CdZnSn (P63mc)

This crystal was built from MgZnSn (P63mc; itself a constructed crystal) by replacing Mg by Cd.

How was it computed?
We optimised the atoms and lattice with plane-wave PBEsol in our DFT code, keeping the symmetry. For comparison we relaxed it with the machine-learned potential PET-MAD-S 1.6.

Computing times, on virtual CPUs of a shared AMD EPYC server
Method | k-points | One run
PBEsol (our DFT code) | 9×9×5 | 31 s on 1 CPU
r2SCAN (our DFT code) | 9×9×5 | 49 s on 1 CPU
MS1 (VASP) | 9×9×5 | not given
HSE06 (our DFT code) | 7×7×4 | 59 s on 4 CPUs
PET-MAD-S 1.6 | n/a | under 1 s on 1 CPU
One run is the wall time to compute the 6-atom cell from scratch, at fixed geometry with those k-points, plus any analysis of its bands, orbitals and charges, which differs between methods.

A machine-learned potential finds that this structure, once disturbed, distorts and gains at least 9 meV per atom. PBEsol: This metal's shear constants change too much with the k-mesh or smearing to give. The plasma energy is the unscreened one, from the bands' slopes on the Fermi surface, which was sampled on a fine grid of its own, and not on the k-mesh. It is not the plasmon's energy, which is shifted by transitions between bands. Among metals that have been measured, Drude fits to optical data mostly come within 10% of such values for simple and noble metals. They are up to about 40% lower for transition metals and their compounds, and lower still for strongly correlated ones. The mean over directions is a root mean square. The product ρλ of resistivity and mean free path follows from the Fermi surface alone, which was sampled on a fine grid of its own, and not on the k-mesh. It assumes one mean free path λ for all electrons, and gives neither ρ nor λ by itself. The smaller it is, the less resistivity a thin film's or wire's surfaces add. As a guide to real films it is rough: among metals that have been measured, fits to resistivity against thickness match it for some, and are larger for most, at times tenfold. The mean over directions is a harmonic one.

Where are the atoms?
The crystal is hexagonal, P63mc (No. 186), with a = 4.436 Å, c = 7.776 Å. Its sites are Cd 2a (0, 0, 0.497); Zn 2b (1/3, 2/3, 0.138); Sn 2b (2/3, 1/3, 0.271).

What does the calculation predict?
Property | Method and value
Formation energy (eV/atom) | PBEsol gives 0.090, PET-MAD-S 1.6 gives 0.110
Volume per atom (Å³) | PBEsol gives 22.08, PET-MAD-S 1.6 gives 22.32
Drude plasma energy (mean over directions), in eV | PBEsol gives 7.08
Resistivity times mean free path, ρλ (mean over directions), in 10⁻¹⁶ Ω m² | PBEsol gives 10.5

It has no band gap in PBEsol. It has none in HSE06 either.

What is known of its stability?
At 0 K, PET-MAD-S 1.6 finds no imaginary vibration in a supercell of 24 atoms. In PBEsol it is unstable against its elements.